Relaxed structures: Pm-3m FeNi3(110) on Fm-3m Au(110)

2 cells of FeNi3(110) on 3 of Au(110), with [1-10] along [1-1-2]; the film is strained by +1.6% and +1.6% in the plane and −1.8% along its normal. The learned potential PET-MAD placed the film on the substrate, for up to three pairs of terminations. DFT then relaxed up to 6 Å on each side of the interface, with the rest of the substrate held and the rest of the film rigid, and the same atoms of each slab alone.

The interface (24 Au, 10 Fe and 30 Ni atoms), relaxed in r2SCAN+rVV10:
64
Lattice="2.9074 4.1116 0 -5.8147 4.1116 0 0 0 38.4" pbc="T T F"
Au -1.448 2.052 7.691
Au -4.355 6.164 7.691
Au -1.448 6.164 7.691
Au -5.81 4.108 8.95
Au -2.903 4.108 8.95
Au 0.004 4.108 8.95
Au -1.45 2.054 10.534
Au -4.357 6.166 10.534
Au -1.45 6.166 10.534
Au -5.813 4.112 11.948
Au -2.906 4.112 11.948
Au 0.001 4.112 11.948
Au -1.415 2.045 13.372
Au -1.474 6.216 13.396
Au -4.349 6.123 13.499
Au 0.098 4.086 14.757
Au -2.932 4.21 14.948
Au -2.875 8.185 15.08
Au -1.382 2.135 16.151
Au -1.327 6.124 16.193
Au 0.026 4.121 17.537
Au -3.616 6.495 17.471
Au -0.087 0.982 18.271
Au -2.927 3.244 18.277
Ni -2.218 7.217 19.723
Fe -0.722 3.191 19.796
Ni 0.666 5.242 19.765
Fe -3.659 5.282 19.768
Ni -0.032 1.111 20.934
Ni -2.943 3.183 20.932
Ni 1.425 3.181 20.948
Ni -1.489 5.214 20.947
Fe -2.212 7.276 22.141
Ni -0.756 3.171 22.186
Ni -3.667 5.232 22.177
Fe 0.688 5.23 22.159
Ni -0.03 1.116 23.396
Ni -2.941 3.175 23.398
Ni 1.421 3.17 23.409
Ni -1.488 5.228 23.409
Fe -0.76 3.172 24.629
Fe -3.667 5.228 24.627
Ni 0.695 5.228 24.624
Ni -2.214 7.285 24.62
Ni -0.032 1.118 25.856
Ni -2.939 3.174 25.856
Ni 1.422 3.174 25.856
Ni -1.486 5.23 25.856
Ni -0.759 3.174 27.073
Ni -3.666 5.23 27.073
Fe 0.695 5.23 27.073
Fe -2.212 7.286 27.073
Ni -0.032 1.118 28.291
Ni -2.939 3.174 28.291
Ni 1.422 3.174 28.291
Ni -1.486 5.23 28.291
Fe -0.759 3.174 29.508
Fe -3.666 5.23 29.508
Ni 0.695 5.23 29.508
Ni -2.212 7.286 29.508
Ni -0.032 1.118 30.725
Ni -2.939 3.174 30.725
Ni 1.422 3.174 30.725
Ni -1.486 5.23 30.725

The strained slab of Pm-3m FeNi3(110) alone (10 Fe and 30 Ni atoms), relaxed in r2SCAN+rVV10:
40
Lattice="2.9074 4.1116 0 -5.8147 4.1116 0 0 0 24" pbc="T T F"
Fe -0.758 3.173 6.593
Fe -3.665 5.229 6.593
Ni 0.696 5.229 6.617
Ni -2.212 7.285 6.617
Ni -0.026 1.125 7.666
Ni -2.933 3.181 7.666
Ni 1.417 3.166 7.666
Ni -1.49 5.222 7.666
Ni -0.758 3.174 8.935
Ni -3.665 5.229 8.935
Fe 0.696 5.229 8.934
Fe -2.212 7.285 8.934
Ni -0.029 1.121 10.16
Ni -2.937 3.176 10.16
Ni 1.421 3.171 10.16
Ni -1.487 5.227 10.16
Fe -0.758 3.174 11.384
Fe -3.665 5.23 11.384
Ni 0.696 5.23 11.382
Ni -2.212 7.286 11.382
Ni -0.031 1.118 12.609
Ni -2.939 3.174 12.609
Ni 1.422 3.174 12.609
Ni -1.485 5.23 12.609
Ni -0.758 3.174 13.826
Ni -3.666 5.23 13.826
Fe 0.696 5.23 13.826
Fe -2.212 7.286 13.826
Ni -0.031 1.118 15.043
Ni -2.939 3.174 15.043
Ni 1.422 3.174 15.043
Ni -1.485 5.23 15.043
Fe -0.758 3.174 16.26
Fe -3.666 5.23 16.26
Ni 0.696 5.23 16.26
Ni -2.212 7.286 16.26
Ni -0.031 1.118 17.477
Ni -2.939 3.174 17.477
Ni 1.422 3.174 17.477
Ni -1.485 5.23 17.477

The interface (24 Au, 10 Fe and 30 Ni atoms), relaxed in r2SCAN+rVV10:
64
Lattice="2.9074 4.1116 0 -5.8147 4.1116 0 0 0 36" pbc="T T F"
Au -1.448 2.052 6.527
Au -4.355 6.164 6.527
Au -1.448 6.164 6.527
Au -5.81 4.108 7.786
Au -2.903 4.108 7.786
Au 0.004 4.108 7.786
Au -1.45 2.054 9.37
Au -4.357 6.166 9.37
Au -1.45 6.166 9.37
Au -5.813 4.112 10.784
Au -2.906 4.112 10.784
Au 0.001 4.112 10.784
Au -1.453 6.164 12.214
Au -1.439 2.025 12.3
Au 1.435 2.087 12.291
Au -2.904 4.106 13.597
Au -0.032 0.022 13.795
Au 0.021 4.088 13.817
Au -1.468 6.176 15.006
Au -1.342 2.041 15.314
Au 1.37 2.041 15.275
Au -2.901 4.1 16.369
Au -2.84 7.492 17.027
Au -0.127 4.918 17.05
Ni -0.8 1.13 18.494
Ni 0.736 3.045 18.497
Ni -3.643 3.087 18.557
Ni -2.251 5.203 18.551
Ni -1.476 3.138 19.684
Ni -4.409 5.151 19.688
Fe -0.029 5.155 19.679
Fe -2.949 7.246 19.672
Ni -0.769 1.071 20.929
Ni -3.666 3.108 20.944
Ni 0.698 3.105 20.928
Ni -2.22 5.18 20.942
Fe -1.49 3.119 22.131
Fe -4.396 5.168 22.133
Ni -0.035 5.169 22.158
Ni -2.943 7.23 22.156
Ni -0.761 1.062 23.374
Ni -3.668 3.117 23.381
Ni 0.69 3.114 23.374
Ni -2.217 5.17 23.38
Ni -1.489 3.116 24.603
Ni -4.396 5.172 24.603
Fe -0.035 5.172 24.603
Fe -2.943 7.227 24.603
Ni -0.762 1.06 25.82
Ni -3.67 3.116 25.82
Ni 0.691 3.116 25.82
Ni -2.216 5.172 25.82
Fe -1.489 3.116 27.038
Fe -4.396 5.172 27.038
Ni -0.035 5.172 27.038
Ni -2.943 7.227 27.038
Ni -0.762 1.06 28.255
Ni -3.67 3.116 28.255
Ni 0.691 3.116 28.255
Ni -2.216 5.172 28.255
Ni -1.489 3.116 29.472
Ni -4.396 5.172 29.472
Fe -0.035 5.172 29.472
Fe -2.943 7.227 29.472

The strained slab of Pm-3m FeNi3(110) alone (10 Fe and 30 Ni atoms), relaxed in r2SCAN+rVV10:
40
Lattice="2.9074 4.1116 0 -5.8147 4.1116 0 0 0 24" pbc="T T F"
Ni -0.766 1.052 6.593
Ni -3.674 3.107 6.593
Ni 0.701 3.126 6.593
Ni -2.207 5.182 6.593
Ni -1.487 3.117 7.708
Ni -4.394 5.173 7.708
Fe -0.033 5.173 7.663
Fe -2.94 7.228 7.663
Ni -0.76 1.061 8.95
Ni -3.667 3.117 8.95
Ni 0.693 3.116 8.95
Ni -2.214 5.172 8.95
Fe -1.487 3.116 10.153
Fe -4.394 5.172 10.153
Ni -0.033 5.172 10.165
Ni -2.941 7.228 10.165
Ni -0.759 1.062 11.382
Ni -3.666 3.118 11.382
Ni 0.692 3.114 11.382
Ni -2.216 5.17 11.382
Ni -1.487 3.116 12.609
Ni -4.395 5.172 12.609
Fe -0.034 5.172 12.609
Fe -2.941 7.228 12.609
Ni -0.761 1.06 13.826
Ni -3.668 3.116 13.826
Ni 0.693 3.116 13.826
Ni -2.214 5.172 13.826
Fe -1.487 3.116 15.043
Fe -4.395 5.172 15.043
Ni -0.034 5.172 15.043
Ni -2.941 7.228 15.043
Ni -0.761 1.06 16.26
Ni -3.668 3.116 16.26
Ni 0.693 3.116 16.26
Ni -2.214 5.172 16.26
Ni -1.487 3.116 17.477
Ni -4.395 5.172 17.477
Fe -0.034 5.172 17.477
Fe -2.941 7.228 17.477
